Relaxed structures from a DFT study of AlMe2Cl adsorbed on bare MgO(100)

They can include metastable forms and reference structures, such as a clean host or a free molecule. Learned potentials proposed many of the starting structures, and made any amorphous part.

A slab (AlC2ClH6Mg48O48), relaxed in r2SCAN+rVV10 with the first 32 atoms held:
106
Lattice="11.8655 0 0 0 11.8655 0 0 0 25" pbc="T T F"
O 1.464 1.476 5
O 4.431 1.476 5
O 7.397 1.476 5
O 10.364 1.476 5
Mg 2.948 2.96 5.04
Mg 5.915 2.96 5.04
Mg 8.881 2.96 5.04
Mg 11.847 2.96 5.04
O 1.464 4.442 5
O 4.431 4.442 5
O 7.397 4.442 5
O 10.364 4.442 5
Mg 2.948 5.926 5.04
Mg 5.915 5.926 5.04
Mg 8.881 5.926 5.04
Mg 11.847 5.926 5.04
O 1.464 7.408 5
O 4.431 7.408 5
O 7.397 7.408 5
O 10.364 7.408 5
Mg 2.948 8.892 5.04
Mg 5.915 8.892 5.04
Mg 8.881 8.892 5.04
Mg 11.847 8.892 5.04
O 1.464 10.375 5
O 4.431 10.375 5
O 7.397 10.375 5
O 10.364 10.375 5
Mg 2.948 11.859 5.04
Mg 5.915 11.859 5.04
Mg 8.881 11.859 5.04
Mg 11.847 11.859 5.04
O 0.002 0.009 7.149
O 2.93 0.011 7.139
Mg 1.457 1.484 7.077
Mg 4.434 1.478 7.125
Mg 7.4 1.477 7.116
Mg 10.366 1.479 7.138
O 2.931 2.938 7.149
O 5.911 2.96 7.116
O 8.879 2.959 7.114
Mg 1.462 4.44 7.138
Mg 4.434 4.446 7.121
Mg 7.398 4.444 7.119
Mg 10.359 4.448 7.119
O 2.952 5.924 7.115
O 5.914 5.926 7.117
O 8.874 5.932 7.109
O 11.848 5.927 7.115
Mg 1.464 7.406 7.116
Mg 4.434 7.406 7.118
Mg 7.398 7.408 7.117
Mg 10.362 7.408 7.119
O 2.952 8.894 7.114
O 5.915 8.891 7.117
O 8.88 8.892 7.116
O 11.846 8.895 7.116
Mg 1.462 10.372 7.125
Mg 4.44 10.367 7.114
Mg 7.4 10.373 7.118
Mg 10.361 10.372 7.121
O 5.913 11.854 7.114
O 8.882 11.854 7.115
O 11.863 2.943 7.153
O 4.431 1.464 9.21
O 7.395 1.475 9.232
O 10.36 1.464 9.214
Mg 5.925 2.958 9.201
Mg 8.873 2.962 9.207
O 1.477 4.447 9.214
O 7.393 4.442 9.232
O 4.446 4.451 9.234
O 10.332 4.475 9.192
Mg 2.945 5.932 9.2
Mg 5.918 5.926 9.202
Mg 8.877 5.93 9.196
Mg 11.844 5.933 9.207
O 1.465 7.412 9.232
O 4.431 7.408 9.234
O 7.397 7.41 9.235
O 10.364 7.414 9.232
Mg 2.948 8.879 9.195
Mg 5.92 8.886 9.201
Mg 8.88 8.888 9.202
Mg 11.848 8.881 9.201
O 1.476 10.375 9.21
O 4.443 10.363 9.234
O 7.398 10.375 9.234
O 10.355 10.361 9.234
Mg 3.004 11.801 9.197
Mg 5.928 11.858 9.195
Mg 8.874 11.861 9.2
Mg 3.004 3.007 9.254
Mg 11.763 3.043 9.296
Mg 11.799 11.803 9.252
O 1.471 1.47 9.566
Al 1.418 1.534 11.395
H 3.495 3.183 11.654
H 11.655 11.319 11.68
Cl 11.741 3.059 11.863
H 3.964 1.528 12.014
H 1.45 10.851 12.012
C 3.132 2.235 12.078
C 0.743 11.681 12.092
H 2.974 2.455 13.14
H 0.538 11.834 13.159

A slab (AlC2ClH6Mg48O48), relaxed in r2SCAN+rVV10 with the first 32 atoms held:
106
Lattice="11.8655 0 0 0 11.8655 0 0 0 25" pbc="T T F"
O 1.464 1.476 5
O 4.431 1.476 5
O 7.397 1.476 5
O 10.364 1.476 5
Mg 2.948 2.96 5.04
Mg 5.915 2.96 5.04
Mg 8.881 2.96 5.04
Mg 11.847 2.96 5.04
O 1.464 4.442 5
O 4.431 4.442 5
O 7.397 4.442 5
O 10.364 4.442 5
Mg 2.948 5.926 5.04
Mg 5.915 5.926 5.04
Mg 8.881 5.926 5.04
Mg 11.847 5.926 5.04
O 1.464 7.408 5
O 4.431 7.408 5
O 7.397 7.408 5
O 10.364 7.408 5
Mg 2.948 8.892 5.04
Mg 5.915 8.892 5.04
Mg 8.881 8.892 5.04
Mg 11.847 8.892 5.04
O 1.464 10.375 5
O 4.431 10.375 5
O 7.397 10.375 5
O 10.364 10.375 5
Mg 2.948 11.859 5.04
Mg 5.915 11.859 5.04
Mg 8.881 11.859 5.04
Mg 11.847 11.859 5.04
Mg 1.461 1.478 7.135
Mg 4.434 1.472 7.12
Mg 7.399 1.474 7.119
Mg 10.359 1.472 7.12
O 2.931 2.981 7.146
O 5.911 2.958 7.115
O 8.879 2.96 7.115
Mg 1.454 4.437 7.077
Mg 4.435 4.44 7.124
Mg 7.401 4.441 7.116
Mg 10.367 4.44 7.14
O 2.93 5.907 7.139
O 5.913 5.929 7.114
O 8.882 5.928 7.115
Mg 1.462 7.411 7.128
Mg 4.439 7.417 7.114
Mg 7.4 7.411 7.118
Mg 10.361 7.412 7.121
O 2.952 8.89 7.114
O 5.915 8.893 7.116
O 8.879 8.892 7.115
O 11.847 8.889 7.116
Mg 1.464 10.378 7.116
Mg 4.434 10.378 7.118
Mg 7.398 10.376 7.116
Mg 10.362 10.376 7.119
O 2.952 11.86 7.114
O 5.914 11.858 7.117
O 8.874 11.853 7.11
O 11.848 11.857 7.114
O 11.864 2.976 7.154
O 0.001 5.91 7.151
O 10.334 1.445 9.195
O 1.48 1.472 9.209
O 4.443 1.47 9.237
O 7.393 1.477 9.232
Mg 3 2.913 9.237
Mg 5.925 2.961 9.2
Mg 8.873 2.956 9.207
O 4.43 4.45 9.207
O 7.394 4.443 9.231
O 10.359 4.452 9.218
Mg 5.928 5.925 9.195
Mg 8.873 5.923 9.199
Mg 3.008 5.979 9.199
O 1.479 7.41 9.212
O 4.444 7.419 9.234
O 7.397 7.409 9.233
O 10.351 7.426 9.227
Mg 2.949 8.905 9.195
Mg 5.92 8.897 9.201
Mg 8.879 8.896 9.2
Mg 11.848 8.904 9.2
O 1.465 10.373 9.232
O 4.431 10.376 9.234
O 7.397 10.374 9.234
O 10.364 10.371 9.232
Mg 2.946 11.852 9.2
Mg 5.918 11.858 9.202
Mg 8.877 11.854 9.196
Mg 11.845 11.851 9.206
Mg 11.768 2.875 9.299
Mg 11.794 5.987 9.265
O 1.473 4.45 9.565
Al 1.349 4.481 11.391
H 11.353 6.436 11.537
H 3.544 3.112 11.836
Cl 11.829 2.819 11.871
H 3.875 4.825 12.01
C 0.446 6.139 11.984
H 1.091 7.021 11.962
C 3.107 4.062 12.171
H 0.196 5.947 13.035
H 2.982 3.956 13.255

A slab (AlC2ClH6Mg48O48), relaxed in r2SCAN+rVV10 with the first 32 atoms held:
106
Lattice="11.8655 0 0 0 11.8655 0 0 0 25" pbc="T T F"
O 1.464 1.476 5
O 4.431 1.476 5
O 7.397 1.476 5
O 10.364 1.476 5
Mg 2.948 2.96 5.04
Mg 5.915 2.96 5.04
Mg 8.881 2.96 5.04
Mg 11.847 2.96 5.04
O 1.464 4.442 5
O 4.431 4.442 5
O 7.397 4.442 5
O 10.364 4.442 5
Mg 2.948 5.926 5.04
Mg 5.915 5.926 5.04
Mg 8.881 5.926 5.04
Mg 11.847 5.926 5.04
O 1.464 7.408 5
O 4.431 7.408 5
O 7.397 7.408 5
O 10.364 7.408 5
Mg 2.948 8.892 5.04
Mg 5.915 8.892 5.04
Mg 8.881 8.892 5.04
Mg 11.847 8.892 5.04
O 1.464 10.375 5
O 4.431 10.375 5
O 7.397 10.375 5
O 10.364 10.375 5
Mg 2.948 11.859 5.04
Mg 5.915 11.859 5.04
Mg 8.881 11.859 5.04
Mg 11.847 11.859 5.04
O 2.93 0.011 7.14
Mg 1.454 1.48 7.078
Mg 4.435 1.478 7.123
Mg 7.401 1.478 7.115
Mg 10.368 1.479 7.141
O 2.931 2.938 7.145
O 5.911 2.961 7.115
O 8.879 2.959 7.115
Mg 1.46 4.441 7.134
Mg 4.435 4.447 7.119
Mg 7.399 4.444 7.119
Mg 10.36 4.446 7.121
O 2.953 5.925 7.114
O 5.914 5.926 7.117
O 8.875 5.931 7.111
O 11.847 5.927 7.114
Mg 1.464 7.407 7.116
Mg 4.434 7.407 7.118
Mg 7.398 7.408 7.116
Mg 10.362 7.408 7.119
O 2.952 8.894 7.114
O 5.915 8.891 7.117
O 8.878 8.891 7.114
O 11.847 8.895 7.116
Mg 1.462 10.374 7.129
Mg 4.439 10.368 7.114
Mg 7.4 10.373 7.118
Mg 10.36 10.372 7.121
O 5.912 11.855 7.114
O 8.882 11.856 7.115
O 0.001 0.008 7.152
O 11.864 2.943 7.154
O 4.431 1.472 9.207
O 7.394 1.476 9.23
O 10.359 1.469 9.221
Mg 2.999 3.006 9.229
Mg 5.925 2.958 9.199
Mg 8.873 2.962 9.207
O 1.481 4.447 9.205
O 4.443 4.449 9.237
O 7.393 4.442 9.233
O 10.335 4.473 9.199
Mg 2.946 5.932 9.2
Mg 5.918 5.927 9.202
Mg 8.877 5.93 9.197
Mg 11.845 5.934 9.205
O 1.465 7.411 9.232
O 4.431 7.408 9.234
O 7.397 7.41 9.235
O 10.364 7.412 9.232
Mg 2.949 8.88 9.196
Mg 5.92 8.888 9.201
Mg 8.879 8.888 9.199
Mg 11.847 8.88 9.2
O 1.48 10.374 9.214
O 4.445 10.366 9.234
O 7.397 10.376 9.233
O 10.348 10.356 9.223
Mg 3.01 11.807 9.202
Mg 5.928 11.859 9.196
Mg 8.872 11.861 9.197
Mg 11.771 3.044 9.303
Mg 11.79 11.794 9.268
O 1.475 1.468 9.563
Al 1.328 1.394 11.386
H 11.238 11.363 11.494
H 3.607 2.577 11.918
Cl 0.026 3.117 11.881
H 0.956 10.74 11.945
C 0.335 11.641 11.944
H 3.81 0.839 12.001
C 3.099 1.647 12.203
H 0.081 11.855 12.989
H 2.974 1.694 13.29

A slab (AlC2ClH6Mg48O48), relaxed in r2SCAN+rVV10 with the first 32 atoms held:
106
Lattice="11.8655 0 0 0 11.8655 0 0 0 25" pbc="T T F"
O 1.464 1.476 5
O 4.431 1.476 5
O 7.397 1.476 5
O 10.364 1.476 5
Mg 2.948 2.96 5.04
Mg 5.915 2.96 5.04
Mg 8.881 2.96 5.04
Mg 11.847 2.96 5.04
O 1.464 4.442 5
O 4.431 4.442 5
O 7.397 4.442 5
O 10.364 4.442 5
Mg 2.948 5.926 5.04
Mg 5.915 5.926 5.04
Mg 8.881 5.926 5.04
Mg 11.847 5.926 5.04
O 1.464 7.408 5
O 4.431 7.408 5
O 7.397 7.408 5
O 10.364 7.408 5
Mg 2.948 8.892 5.04
Mg 5.915 8.892 5.04
Mg 8.881 8.892 5.04
Mg 11.847 8.892 5.04
O 1.464 10.375 5
O 4.431 10.375 5
O 7.397 10.375 5
O 10.364 10.375 5
Mg 2.948 11.859 5.04
Mg 5.915 11.859 5.04
Mg 8.881 11.859 5.04
Mg 11.847 11.859 5.04
Mg 1.462 1.48 7.124
Mg 4.439 1.484 7.114
Mg 7.4 1.478 7.118
Mg 10.36 1.479 7.121
O 2.952 2.957 7.114
O 5.915 2.96 7.117
O 8.88 2.959 7.117
O 11.846 2.956 7.115
Mg 1.463 4.446 7.116
Mg 4.434 4.445 7.118
Mg 7.398 4.443 7.116
Mg 10.362 4.444 7.119
O 2.951 5.927 7.115
O 5.915 5.924 7.116
O 8.874 5.919 7.11
O 11.847 5.924 7.115
Mg 1.462 7.412 7.14
Mg 4.434 7.405 7.121
Mg 7.398 7.407 7.119
Mg 10.359 7.404 7.119
O 5.912 8.892 7.116
O 8.879 8.893 7.114
Mg 1.458 10.366 7.077
Mg 4.434 10.373 7.126
Mg 7.4 10.374 7.116
Mg 10.366 10.372 7.136
O 0.003 11.842 7.147
O 2.93 11.841 7.139
O 5.913 11.863 7.114
O 8.882 11.863 7.115
O 2.932 8.912 7.15
O 11.863 8.908 7.153
Mg 11.8 0.046 9.242
Mg 3.002 0.052 9.198
O 1.474 1.475 9.208
O 4.442 1.488 9.234
O 7.398 1.476 9.234
O 10.357 1.489 9.236
Mg 2.948 2.973 9.195
Mg 5.919 2.965 9.201
Mg 8.88 2.963 9.203
Mg 11.849 2.97 9.2
O 1.465 4.439 9.231
O 4.431 4.442 9.234
O 7.397 4.441 9.235
O 10.364 4.438 9.233
Mg 2.945 5.918 9.199
Mg 5.918 5.924 9.201
Mg 8.877 5.922 9.196
Mg 11.844 5.918 9.207
O 1.475 7.404 9.217
O 4.447 7.397 9.23
O 7.393 7.409 9.232
O 10.332 7.378 9.193
Mg 5.926 8.893 9.2
Mg 8.873 8.889 9.206
O 4.431 10.389 9.21
O 7.395 10.376 9.232
O 10.36 10.39 9.21
Mg 5.927 11.859 9.195
Mg 8.875 11.856 9.2
Mg 3.007 8.841 9.261
Mg 11.762 8.811 9.297
O 1.471 10.382 9.565
Al 1.472 10.276 11.393
H 3.459 8.473 11.573
H 0.008 0.566 11.778
Cl 11.713 8.843 11.867
H 1.705 0.949 12.007
C 3.15 9.433 12.012
H 4.02 10.092 11.969
C 0.962 0.159 12.144
H 2.974 9.194 13.068
H 0.819 0.029 13.223
